Relaxed structures from a DFT study of a regular Hf-O bond near the interface of HfO2/nitrided SiO2 on Si(001)

They can include metastable forms and reference structures, such as a clean host or a free molecule. Learned potentials proposed many of the starting structures, and made any amorphous part.

A reaction's end (H6Hf33N8O122Si124), relaxed in r2SCAN:
293
Lattice="10.8885 0 0 0 10.8885 0 0.129 1.8907 38.3862" pbc="T T T"
O 0.238 6.095 0.002
O 2.251 8.217 0.049
Si 6.52 1.243 0.288
Si 1.672 2.216 0.253
Si 9.96 4.97 0.349
Si 7.018 7.457 0.319
Si 9.152 9.755 0.324
Si 4.712 10.545 0.412
Si 3.846 4.43 0.504
Si 1.221 7.149 0.81
Si 2.815 0.551 1.513
Si 5.541 3.137 1.499
Si 0.056 3.251 1.634
Si 8.236 5.946 1.635
Si 5.479 8.674 1.641
Si 8.12 0.404 1.768
Si 10.766 8.735 1.762
Si 2.726 5.848 1.984
Si 6.856 4.533 2.925
Si 1.411 10.096 2.933
Si 4.121 1.876 2.983
Si 9.555 1.857 2.965
Si 4.141 7.34 3.074
Si 9.467 7.32 3.118
Si 6.799 9.935 3.14
Si 1.321 4.487 3.21
Si 0.058 0.528 4.345
Si 8.194 3.21 4.348
Si 5.424 0.484 4.387
Si 5.525 5.928 4.354
Si 2.726 8.709 4.363
Si 2.774 3.164 4.453
Si 10.857 5.942 4.452
Si 8.153 8.636 4.51
Si 6.819 1.849 5.713
Si 4.136 4.587 5.73
Si 1.383 7.322 5.736
Si 9.576 10.042 5.73
Si 1.388 1.828 5.796
Si 9.509 4.561 5.785
Si 6.816 7.261 5.826
Si 4.074 10.034 5.774
Si 8.189 0.5 7.077
Si 5.474 3.209 7.093
Si 10.908 3.215 7.129
Si 2.761 5.949 7.078
Si 5.439 8.66 7.131
Si 10.902 8.666 7.101
Si 2.729 0.476 7.166
Si 8.183 5.917 7.174
Si 9.519 1.847 8.467
Si 4.103 1.874 8.486
Si 1.402 4.598 8.462
Si 6.798 4.562 8.487
Si 4.093 7.287 8.482
Si 9.581 7.292 8.499
Si 1.351 9.998 8.486
Si 6.838 10.035 8.467
Si 5.475 0.519 9.838
Si 10.88 0.486 9.82
Si 8.179 3.232 9.822
Si 5.442 5.914 9.848
Si 2.692 8.611 9.815
Si 8.185 8.645 9.826
Si 2.749 3.254 9.851
Si 0.083 5.944 9.873
Si 1.335 1.889 11.148
Si 4.053 9.99 11.091
Si 6.8 1.947 11.209
Si 9.576 4.561 11.174
Si 6.841 7.25 11.18
Si 9.564 9.979 11.188
Si 4.074 4.622 11.278
Si 1.457 7.26 11.305
Si 5.349 8.564 12.425
Si 2.701 11.379 12.409
Si 8.192 11.42 12.427
Si 10.905 3.232 12.586
Si 8.26 5.916 12.554
Si 0.053 8.619 12.587
Si 5.449 3.32 12.65
Si 2.82 5.951 12.801
Si 6.694 10.064 13.531
Si 3.976 1.873 13.794
Si 9.513 1.793 13.876
Si 1.423 10.027 13.851
Si 6.869 4.693 14.044
Si 9.622 7.261 13.989
Si 1.347 4.573 14.083
Si 4.288 7.317 14.194
Si 7.812 8.494 14.726
Si 5.192 11.166 14.924
Si 8.36 3.328 15.214
Si 3.015 9.004 15.238
Si 0.181 11.496 15.176
Si 2.406 2.837 15.26
Si 6.477 6.7 15.347
Si 10.583 5.596 15.489
O 9.504 4.398 15.6
O 4.146 10.126 15.624
O 1.25 1.737 15.699
H 7.963 9.148 16.032
O 5.986 1.011 16.106
O 10.365 10.705 16.425
H 3.073 3.304 16.497
O 7.852 2.726 16.647
O 2.274 8.616 16.642
O 7.259 6.701 16.887
O 10.786 5.875 17.101
Si 7.004 1.481 17.235
O 7.986 11.135 17.57
Si 9.399 10.349 17.665
O 2.28 6.303 17.813
O 4.463 7.828 17.834
O 9.246 8.709 17.787
Si 2.831 7.81 17.946
Si 7.98 7.693 18.01
H 1.262 1.876 18.167
H 1.669 1.291 18.367
O 6.052 1.972 18.444
Si 0.875 5.708 18.391
O 6.83 8.723 18.487
O 1.416 4.188 18.778
O 4.218 3.932 18.858
O 10.074 10.95 19.015
Si 5.437 8.194 19.08
Si 5.64 3.266 19.3
O 8.302 6.69 19.294
N 2.412 8.342 19.474
Si 2.802 4.221 19.648
N 6.904 4.294 19.582
O 0.266 6.404 19.737
O 5.729 6.832 19.923
O 2.814 11.062 19.906
O 4.865 9.365 20.02
Si 7.035 5.884 20.062
O 8.388 1.872 20.306
Si 3.267 9.549 20.278
Si 9.577 11.715 20.338
O 2.81 5.535 20.559
O 2.834 2.901 20.68
O 0.079 1.651 20.906
O 5.47 2.665 20.917
O 9.793 4.198 21.093
Hf 1.816 7.264 21.213
Hf 7.741 3.502 21.446
Hf 9.757 6.308 21.495
O 9.394 10.574 21.457
O 10.783 8.24 21.612
Hf 1.927 11.498 21.602
Si 4.068 2.752 21.738
N 7.591 5.668 21.67
Si 10.605 3.002 21.872
N 2.698 9.404 21.898
O 8.338 8.183 21.968
Si 9.587 9.172 22.195
O 0.653 5.856 22.311
O 3.582 1.393 22.501
O 1.072 3.291 22.635
O 9.329 2.478 22.734
O 4.08 3.962 22.814
O 2.988 6.715 22.886
O 5.483 8.125 23.053
Hf 7.126 7.106 23.252
O 7.004 3.376 23.392
Hf 2.148 4.913 23.433
O 1.359 11.273 23.517
O 9.227 6.311 23.662
Hf 3.655 8.496 23.693
O 9.7 9.549 23.773
O 1.45 8.336 24.325
Hf 8.361 2.274 24.546
Hf 3.072 1.242 24.598
O 4.94 2.084 24.633
Hf 5.35 4.098 24.558
O 6.387 5.85 24.767
O 7.102 11.541 24.761
O 1.081 5.615 24.997
Hf 0.563 9.962 24.962
O 3.596 10.245 25.046
O 2.049 2.989 25.053
O 7.505 8.262 25.062
O 9.817 11.806 25.077
O 9.908 3.63 25.183
O 3.61 4.896 25.155
Hf 9.936 5.617 25.351
Hf 8.309 10.066 25.352
O 3.745 7.618 25.536
Hf 0.329 2.262 25.968
Hf 1.939 7.204 26.02
O 1.497 11.473 26.019
O 9.944 9.465 26.309
O 7.715 2.557 26.44
Hf 5.778 1.387 26.481
Hf 6.917 6.831 26.546
O 5.334 3.567 26.624
O 8.487 5.702 26.644
O 3.656 1.589 26.708
O 1.425 9.042 26.771
Hf 3.219 3.757 26.853
O 10.865 6.671 27.056
Hf 3.065 10.368 27.205
O 5.59 8.169 27.337
O 7.696 10.867 27.278
O 10.226 1.775 27.63
O 1.398 3.208 27.594
O 5.094 10.61 27.569
O 2.615 5.908 27.651
O 5.844 5.74 27.924
O 8.098 8.184 28.01
Hf 10.086 8.464 28.004
Hf 8.289 1.791 28.271
O 6.212 1.928 28.431
Hf 6.571 9.527 28.542
Hf 4.39 7.151 28.617
O 3.085 8.765 28.64
O 1.921 11.204 28.673
O 3.878 3.788 28.847
Hf 5.931 3.891 28.811
Hf 0.893 5.71 28.875
Hf 0.723 1.946 29.199
O 7.921 3.579 29.333
O 10.309 10.001 29.272
O 0.558 7.649 29.369
O 10.701 4.054 29.523
O 5.608 8.291 29.841
Hf 1.525 9.57 29.939
O 9.524 1.677 29.983
O 4.627 6.03 30.328
O 7.37 10.459 30.28
O 2.047 5.643 30.379
O 1.988 2.85 30.604
Hf 3.417 4.351 30.804
O 5.517 3.561 30.894
Hf 9.296 3.667 30.903
O 0.842 11.583 30.942
O 8.81 5.568 31.122
O 3.017 9.772 31.165
Hf 9.72 10.893 31.214
Hf 5.466 7.442 31.728
O 0.177 9.257 31.655
Si 6.696 10.639 31.855
N 5.544 11.929 32.062
Si 6.035 2.641 32.155
O 7.718 2.747 32.306
O 0.145 4.093 32.339
Hf 1.179 2.241 32.397
N 5.711 9.356 32.386
Si 8.464 6.367 32.491
O 9.107 7.875 32.52
N 10.109 1.707 32.598
O 6.887 6.458 32.63
O 0.542 6.658 32.602
Hf 3.994 10.444 32.65
Si 10.704 8.112 32.725
N 8.162 10.954 32.664
O 3.075 3.839 32.819
O 3.985 6.925 32.895
Si 8.58 12.461 33.291
Si 10.879 5.334 33.367
O 5.565 3.414 33.505
O 2.595 12.024 33.49
O 9.281 5.554 33.657
O 2.911 9.461 33.998
Si 4.132 3.855 34.081
O 0.301 8.627 34.174
Si 3.959 6.778 34.496
O 1.032 2.5 34.848
O 0.71 5.032 34.789
Si 1.804 8.605 34.783
O 8.27 1.87 34.872
O 4.243 5.237 34.873
Si 2.486 1.73 35.014
O 2.469 7.146 35.019
O 3.664 2.792 35.217
O 5.128 7.673 35.212
Si 0.432 3.768 35.76
O 9.732 3.692 35.972
O 1.591 9.245 36.239
Si 8.671 2.512 36.322
O 2.498 11.65 36.264
O 4.242 9.694 36.621
Si 5.128 8.334 36.685
Si 2.725 10.177 36.877
O 7.383 3.089 37.148
O 1.208 3.702 37.157
O 6.576 8.721 37.291
O 9.55 12.385 37.26
H 9.584 6.347 37.435
H 4.609 12.085 37.382
O 4.446 7.253 37.655
O 2.905 5.252 38.272
O 8.241 10.471 38.257

A reaction's end (H6Hf33N8O122Si124), relaxed in r2SCAN:
293
Lattice="10.8885 0 0 0 10.8885 0 0.129 1.8907 38.3862" pbc="T T T"
O 2.278 8.222 0.05
Si 1.672 2.263 0.241
Si 6.524 1.282 0.276
Si 9.955 5.005 0.316
Si 7.021 7.504 0.302
Si 9.159 9.792 0.327
Si 4.718 10.587 0.384
Si 3.845 4.468 0.487
Si 1.221 7.17 0.793
Si 2.817 0.591 1.48
Si 5.54 3.175 1.471
Si 0.05 3.294 1.61
Si 8.236 5.986 1.604
Si 5.475 8.717 1.616
Si 10.773 8.765 1.74
Si 8.118 0.443 1.757
Si 2.72 5.875 1.971
Si 9.549 1.905 2.936
Si 6.85 4.577 2.889
Si 1.409 10.14 2.899
Si 4.116 1.917 2.95
Si 4.131 7.385 3.038
Si 9.463 7.359 3.089
Si 6.788 9.977 3.118
Si 1.307 4.525 3.189
Si 0.054 0.575 4.304
Si 8.185 3.259 4.311
Si 5.518 5.975 4.309
Si 2.72 8.755 4.326
Si 5.415 0.53 4.356
Si 2.767 3.204 4.417
Si 10.849 5.986 4.423
Si 8.147 8.678 4.475
Si 6.809 1.902 5.671
Si 4.127 4.639 5.679
Si 9.494 4.611 5.747
Si 1.374 7.372 5.695
Si 4.062 10.081 5.736
Si 9.569 10.093 5.681
Si 1.379 1.874 5.755
Si 6.802 7.305 5.781
Si 8.18 0.549 7.024
Si 5.464 3.272 7.04
Si 2.754 5.999 7.029
Si 10.892 8.721 7.049
Si 2.717 0.525 7.12
Si 10.895 3.263 7.079
Si 8.167 5.97 7.129
Si 5.427 8.704 7.083
Si 4.093 1.934 8.418
Si 9.508 1.894 8.412
Si 6.782 4.621 8.442
Si 1.385 4.654 8.401
Si 4.079 7.339 8.437
Si 9.557 7.359 8.438
Si 1.337 10.05 8.436
Si 6.827 10.082 8.407
Si 10.86 0.528 9.766
Si 5.465 0.576 9.755
Si 2.726 3.299 9.777
Si 8.167 3.28 9.756
Si 0.059 6.017 9.791
Si 5.434 5.98 9.806
Si 2.679 8.672 9.762
Si 8.173 8.71 9.781
Si 4.043 10.071 11.015
Si 1.321 1.925 11.077
Si 6.796 1.975 11.129
Si 9.559 4.633 11.079
Si 6.828 7.332 11.144
Si 4.046 4.667 11.188
Si 1.403 7.341 11.232
Si 9.545 10.042 11.157
Si 5.345 8.696 12.371
Si 2.675 11.418 12.357
Si 8.194 11.497 12.405
Si 5.421 3.33 12.521
Si 10.889 3.295 12.464
Si 8.255 5.967 12.487
Si 10.915 8.695 12.572
Si 2.756 6.007 12.663
Si 6.705 10.17 13.563
Si 3.969 1.912 13.711
Si 9.523 1.92 13.817
Si 1.326 4.607 13.941
Si 6.799 4.707 13.873
Si 1.399 10.107 13.851
Si 9.636 7.282 13.967
Si 4.161 7.407 14.008
Si 7.686 8.374 14.558
Si 5.144 11.239 14.93
Si 0.225 0.791 15.125
Si 8.301 3.441 15.119
Si 6.189 6.672 15.07
Si 2.456 2.963 15.163
Si 2.981 9.034 15.228
Si 10.628 5.58 15.417
O 9.384 4.553 15.576
O 4.136 10.14 15.585
O 1.32 1.877 15.682
H 7.61 8.873 15.998
O 5.786 1.161 16.156
H 3.153 3.51 16.351
O 10.4 10.979 16.393
O 7.726 2.861 16.534
O 6.725 6.786 16.631
O 2.356 8.55 16.653
O 0.234 5.661 16.953
Si 6.937 1.601 17.169
Si 7.919 7.821 17.389
O 9.203 8.92 17.439
O 7.939 11.254 17.368
Si 9.37 10.514 17.536
H 8.423 5.69 17.658
O 8.827 6.546 17.835
O 2.478 6.235 17.851
O 4.564 7.836 17.895
Si 2.942 7.769 17.971
Si 1.049 5.614 18.349
O 6.151 2.042 18.499
O 6.991 8.596 18.484
O 1.572 4.088 18.755
O 4.352 3.972 18.935
O 9.985 11.046 18.942
Si 5.581 8.157 19.114
Si 5.765 3.319 19.384
N 2.481 8.296 19.492
Si 2.904 4.168 19.683
N 7.054 4.312 19.698
O 0.418 6.314 19.673
O 2.859 11.014 19.909
H 8.455 6.509 20.002
O 5.893 6.845 20.031
O 4.954 9.326 20.042
Si 3.34 9.503 20.291
O 8.348 1.783 20.445
Si 7.118 5.849 20.356
Si 9.56 11.656 20.358
O 2.865 5.457 20.628
O 2.93 2.833 20.689
O 10.952 1.58 20.948
O 5.556 2.676 20.998
O 9.764 4.131 21.226
Hf 1.8 7.16 21.154
O 9.429 10.421 21.377
Hf 7.738 3.386 21.603
Hf 1.973 11.437 21.611
O 10.75 8.097 21.666
Si 4.123 2.701 21.788
Hf 9.705 6.198 21.769
Si 10.615 2.915 21.947
N 2.726 9.382 21.906
N 7.456 5.521 21.998
O 8.317 8.082 22.099
Si 9.579 9.08 22.222
O 0.664 5.752 22.353
O 3.627 1.336 22.533
O 1.114 3.206 22.655
O 9.358 2.387 22.842
O 4.099 3.904 22.872
O 2.962 6.667 22.906
O 5.455 8.093 23.118
Hf 7.064 7.075 23.409
O 7.018 3.247 23.542
Hf 2.161 4.86 23.472
O 1.376 11.221 23.537
Hf 3.608 8.448 23.705
O 9.258 6.256 23.811
O 9.695 9.534 23.782
O 1.435 8.287 24.358
Hf 5.358 4.045 24.619
Hf 3.068 12.081 24.627
O 4.932 2.032 24.694
Hf 8.389 2.201 24.67
O 7.105 11.475 24.843
O 6.384 5.791 24.912
O 1.093 5.559 25.05
Hf 0.564 9.92 24.991
O 2.04 2.928 25.119
O 3.58 10.198 25.082
O 3.613 4.829 25.216
O 7.511 8.193 25.18
O 9.839 11.721 25.174
O 9.93 3.556 25.285
Hf 8.322 9.997 25.404
Hf 9.964 5.538 25.493
O 3.734 7.574 25.558
Hf 0.344 2.192 26.072
Hf 1.944 7.161 26.057
O 1.504 11.413 26.06
O 9.954 9.353 26.334
Hf 5.786 1.324 26.528
O 7.737 2.446 26.561
O 5.349 3.502 26.685
Hf 6.952 6.748 26.678
O 3.658 1.536 26.762
O 8.508 5.596 26.776
O 1.438 9.001 26.807
Hf 3.224 3.68 26.901
O 10.878 6.633 27.127
Hf 3.065 10.319 27.236
O 7.736 10.761 27.339
O 5.587 8.088 27.389
O 5.106 10.536 27.571
O 10.221 1.709 27.734
O 1.41 3.14 27.665
O 2.632 5.88 27.708
O 5.847 5.672 28.022
O 8.108 8.107 28.108
Hf 10.088 8.439 28.077
Hf 8.292 1.644 28.392
O 6.208 1.828 28.498
Hf 6.561 9.466 28.579
Hf 4.377 7.095 28.672
O 3.09 8.726 28.684
O 1.924 11.172 28.715
Hf 5.927 3.798 28.84
O 3.878 3.73 28.904
Hf 0.921 5.709 28.935
Hf 0.738 1.905 29.282
O 7.923 3.514 29.334
O 10.309 9.986 29.335
O 0.572 7.638 29.427
O 10.687 4.087 29.528
O 5.6 8.257 29.888
Hf 1.553 9.545 29.987
O 9.565 1.678 30.122
O 7.332 10.49 30.269
O 4.598 6.016 30.401
O 2.053 5.609 30.451
O 1.956 2.846 30.678
Hf 9.248 3.738 30.848
O 5.573 3.554 30.936
Hf 3.428 4.316 30.859
O 0.888 11.54 31.009
O 8.754 5.618 31.121
O 3.063 9.768 31.18
Hf 9.772 10.846 31.32
O 0.231 9.21 31.708
Hf 5.431 7.441 31.776
Si 6.686 10.642 31.86
N 5.56 11.943 32.108
Si 6.1 2.639 32.202
O 7.802 2.71 32.343
O 10.923 3.994 32.382
N 5.708 9.36 32.404
Hf 1.162 2.179 32.48
Si 8.431 6.391 32.514
O 9.108 7.883 32.539
O 0.503 6.582 32.564
O 6.86 6.478 32.684
Si 10.715 8.053 32.746
Hf 4.002 10.448 32.685
N 8.148 10.913 32.678
N 10.201 12.361 32.827
O 3.14 3.844 32.871
O 3.95 6.926 32.944
Si 10.825 5.286 33.363
Si 8.61 12.382 33.358
O 5.645 3.436 33.546
O 2.65 12.027 33.543
O 9.238 5.551 33.664
O 2.884 9.432 33.983
Si 4.206 3.865 34.12
O 0.304 8.51 34.214
Si 3.974 6.778 34.543
O 0.694 5.045 34.774
Si 1.808 8.582 34.812
O 8.225 1.824 34.916
O 1.099 2.538 34.86
O 4.297 5.246 34.921
Si 2.545 1.762 35.052
O 2.504 7.148 35.117
O 5.154 7.693 35.215
O 3.743 2.797 35.258
Si 0.436 3.783 35.75
O 9.734 3.677 35.915
O 1.579 9.299 36.23
Si 8.67 2.518 36.321
O 2.506 11.698 36.312
O 4.243 9.73 36.586
Si 5.139 8.377 36.674
Si 2.729 10.206 36.875
O 7.396 3.128 37.145
O 1.188 3.744 37.158
O 6.585 8.775 37.271
O 9.573 12.428 37.274
H 9.58 6.38 37.403
H 4.638 12.12 37.354
O 4.455 7.313 37.662
O 2.902 5.297 38.244
O 8.242 10.52 38.246
O 0.365 8.018 38.36

A reaction's end (H6Hf33N8O122Si124), relaxed in HSE06:
293
Lattice="10.8885 0 0 0 10.8885 0 0.129 1.8907 38.3862" pbc="T T T"
O 0.207 6.092 0.041
O 2.202 8.22 0.069
Si 6.499 1.227 0.32
Si 1.651 2.207 0.291
Si 9.935 4.965 0.389
Si 6.998 7.445 0.359
Si 9.128 9.74 0.355
Si 3.83 4.408 0.543
Si 4.688 10.535 0.457
Si 1.193 7.143 0.84
Si 5.521 3.116 1.537
Si 2.794 0.545 1.554
Si 0.037 3.248 1.667
Si 8.214 5.937 1.676
Si 5.463 8.667 1.678
Si 8.102 0.394 1.795
Si 10.742 8.728 1.797
Si 2.707 5.843 2.006
Si 4.101 1.865 3.019
Si 9.536 1.851 2.99
Si 6.835 4.519 2.956
Si 1.389 10.088 2.965
Si 4.121 7.332 3.102
Si 1.304 4.484 3.237
Si 9.445 7.313 3.152
Si 6.781 9.929 3.171
Si 0.037 0.523 4.37
Si 5.405 0.474 4.415
Si 8.175 3.2 4.373
Si 5.505 5.919 4.378
Si 2.707 8.7 4.387
Si 2.755 3.16 4.478
Si 10.838 5.936 4.477
Si 8.133 8.631 4.538
Si 6.8 1.841 5.734
Si 1.368 1.823 5.818
Si 4.116 4.581 5.752
Si 9.49 4.554 5.805
Si 1.364 7.315 5.758
Si 6.796 7.253 5.848
Si 4.055 10.024 5.797
Si 9.557 10.037 5.752
Si 8.169 0.493 7.094
Si 5.454 3.203 7.108
Si 10.887 3.209 7.148
Si 2.742 5.944 7.096
Si 10.884 8.66 7.116
Si 2.711 0.469 7.182
Si 8.165 5.91 7.191
Si 5.42 8.651 7.151
Si 9.498 1.839 8.482
Si 4.087 1.867 8.498
Si 1.383 4.593 8.476
Si 6.777 4.556 8.498
Si 4.074 7.279 8.499
Si 9.563 7.286 8.511
Si 1.332 9.991 8.499
Si 6.819 10.029 8.481
Si 8.155 3.225 9.829
Si 2.673 8.606 9.825
Si 8.169 8.64 9.834
Si 10.861 11.366 9.828
Si 5.458 0.513 9.851
Si 2.73 3.245 9.856
Si 0.065 5.942 9.884
Si 5.424 5.907 9.86
Si 4.033 9.986 11.098
Si 1.316 1.881 11.15
Si 6.78 1.942 11.221
Si 9.551 4.556 11.17
Si 6.824 7.247 11.184
Si 9.55 9.971 11.195
Si 4.054 4.609 11.281
Si 1.442 7.257 11.316
Si 5.333 8.563 12.423
Si 2.679 11.375 12.413
Si 8.184 11.417 12.429
Si 8.241 5.911 12.549
Si 10.881 3.227 12.573
Si 10.928 8.62 12.599
Si 5.421 3.309 12.658
Si 2.801 5.936 12.799
Si 6.682 10.064 13.525
Si 3.945 1.863 13.808
Si 9.508 1.792 13.875
Si 1.408 10.032 13.867
Si 6.847 4.69 14.029
Si 9.608 7.245 13.981
Si 1.316 4.557 14.066
Si 4.274 7.303 14.175
Si 7.795 8.476 14.703
Si 5.172 11.15 14.923
Si 8.335 3.326 15.192
Si 3.003 8.978 15.227
Si 0.175 11.51 15.199
Si 2.371 2.842 15.265
Si 6.448 6.697 15.323
Si 10.563 5.58 15.48
O 9.473 4.397 15.583
O 4.152 10.077 15.599
O 1.228 1.748 15.761
H 7.954 9.122 16.013
O 5.939 1.004 16.116
O 10.337 10.703 16.424
H 3.051 3.389 16.458
O 7.81 2.724 16.614
O 2.263 8.574 16.625
O 7.205 6.725 16.87
O 10.775 5.841 17.091
Si 6.972 1.488 17.222
H 3.641 1.302 17.407
O 7.956 11.146 17.553
Si 9.365 10.364 17.661
H 3.087 1.013 17.809
O 2.252 6.267 17.818
O 4.428 7.792 17.841
O 9.19 8.73 17.792
Si 2.799 7.774 17.938
Si 7.92 7.711 17.998
O 6.049 1.992 18.444
Si 0.848 5.669 18.39
O 6.772 8.737 18.48
O 1.393 4.147 18.771
O 4.191 3.922 18.861
O 10.044 10.99 18.997
Si 5.386 8.2 19.082
Si 5.612 3.268 19.308
O 8.244 6.704 19.273
N 2.365 8.313 19.459
Si 2.773 4.2 19.644
N 6.861 4.307 19.607
O 0.235 6.365 19.733
O 2.679 11.037 19.879
O 5.697 6.86 19.95
O 4.789 9.388 19.984
Si 7 5.904 20.068
Si 3.19 9.543 20.25
O 8.362 1.871 20.334
Si 9.553 11.72 20.34
O 2.77 5.509 20.555
O 2.81 2.883 20.678
O 10.938 1.652 20.918
O 5.438 2.656 20.916
O 9.759 4.19 21.116
Hf 1.782 7.24 21.199
O 9.395 10.555 21.434
Hf 7.715 3.51 21.452
Hf 9.726 6.3 21.515
O 10.748 8.218 21.616
Hf 1.893 11.481 21.612
Si 4.039 2.738 21.738
N 7.57 5.68 21.67
Si 10.574 2.995 21.887
N 2.656 9.397 21.881
O 8.312 8.185 21.985
Si 9.565 9.165 22.198
O 0.626 5.845 22.312
O 3.556 1.379 22.498
O 1.041 3.287 22.645
O 9.305 2.471 22.751
O 4.05 3.944 22.816
O 2.955 6.71 22.873
O 5.452 8.122 23.065
Hf 7.095 7.112 23.264
O 6.984 3.377 23.402
Hf 2.122 4.911 23.432
O 1.339 11.269 23.533
O 9.198 6.301 23.666
Hf 3.618 8.49 23.688
O 9.679 9.559 23.77
O 1.428 8.333 24.335
Hf 3.049 1.234 24.607
O 4.916 2.079 24.643
Hf 8.338 2.269 24.555
Hf 5.323 4.091 24.561
O 6.357 5.848 24.775
O 7.084 11.537 24.774
O 1.056 5.615 24.997
Hf 0.543 9.956 24.972
O 2.023 2.975 25.072
O 7.476 8.261 25.073
O 3.565 10.239 25.053
O 9.791 11.799 25.099
O 9.882 3.623 25.203
O 3.581 4.876 25.153
Hf 9.912 5.612 25.354
Hf 8.289 10.063 25.365
O 3.715 7.607 25.521
Hf 0.307 2.255 25.983
Hf 1.918 7.196 26.026
O 1.474 11.465 26.03
O 9.922 9.436 26.306
O 7.684 2.552 26.447
Hf 5.754 1.384 26.491
O 5.305 3.564 26.631
O 8.464 5.722 26.642
Hf 6.882 6.83 26.555
O 3.633 1.579 26.714
O 1.409 9.036 26.777
Hf 3.195 3.747 26.859
O 10.845 6.657 27.062
Hf 3.04 10.363 27.217
O 7.672 10.863 27.293
O 5.557 8.157 27.361
O 10.208 1.775 27.646
O 1.373 3.206 27.609
O 5.073 10.604 27.573
O 2.589 5.897 27.651
O 5.823 5.735 27.949
O 8.069 8.188 28.017
Hf 10.06 8.45 28.012
Hf 8.268 1.795 28.273
O 6.194 1.924 28.436
Hf 6.542 9.522 28.556
Hf 4.37 7.138 28.651
O 3.061 8.756 28.658
O 1.896 11.19 28.691
Hf 5.909 3.882 28.824
O 3.858 3.787 28.857
Hf 0.868 5.693 28.88
Hf 0.701 1.939 29.214
O 10.289 9.98 29.285
O 7.897 3.565 29.355
O 0.526 7.631 29.369
O 10.679 4.038 29.552
O 5.594 8.273 29.858
O 9.497 1.662 29.983
Hf 1.498 9.557 29.953
O 7.343 10.446 30.299
O 2.037 5.636 30.367
O 4.612 6.019 30.362
O 1.965 2.835 30.628
Hf 3.394 4.339 30.814
O 5.482 3.537 30.905
Hf 9.276 3.639 30.934
O 0.805 11.577 30.958
O 8.798 5.539 31.175
O 2.975 9.766 31.195
Hf 9.692 10.888 31.22
O 0.136 9.237 31.662
Hf 5.463 7.433 31.751
Si 6.674 10.63 31.871
N 5.518 11.914 32.079
Si 6 2.625 32.17
O 7.677 2.736 32.326
Hf 1.15 2.238 32.413
O 0.13 4.089 32.376
N 5.689 9.351 32.397
Si 8.453 6.348 32.534
N 10.063 1.731 32.58
O 0.518 6.647 32.647
O 9.092 7.856 32.565
O 6.879 6.454 32.66
Hf 3.973 10.433 32.666
N 8.141 10.949 32.677
O 3.051 3.832 32.831
Si 10.685 8.103 32.751
O 3.988 6.936 32.926
Si 8.549 12.459 33.302
Si 10.857 5.322 33.409
O 5.529 3.397 33.517
O 2.559 12.019 33.508
O 9.263 5.542 33.705
O 2.914 9.466 34.04
Si 4.102 3.846 34.094
O 0.306 8.643 34.18
Si 3.948 6.773 34.521
O 0.683 5.01 34.83
Si 1.8 8.603 34.803
O 8.26 1.863 34.888
O 1.004 2.481 34.888
O 4.221 5.228 34.881
O 2.456 7.141 35.029
Si 2.46 12.606 35.034
O 3.631 2.786 35.228
O 5.11 7.658 35.256
Si 0.408 3.748 35.801
O 9.711 3.669 36.019
Si 8.645 2.491 36.349
O 1.575 9.229 36.261
O 2.5 11.629 36.273
Si 5.113 8.31 36.731
O 4.218 9.663 36.682
Si 2.703 10.161 36.904
O 7.357 3.065 37.177
O 1.185 3.69 37.197
O 6.556 8.707 37.334
O 9.513 12.358 37.285
H 4.575 12.075 37.429
H 9.553 6.343 37.477
O 4.452 7.216 37.697
O 2.887 5.236 38.314
O 8.225 10.45 38.302
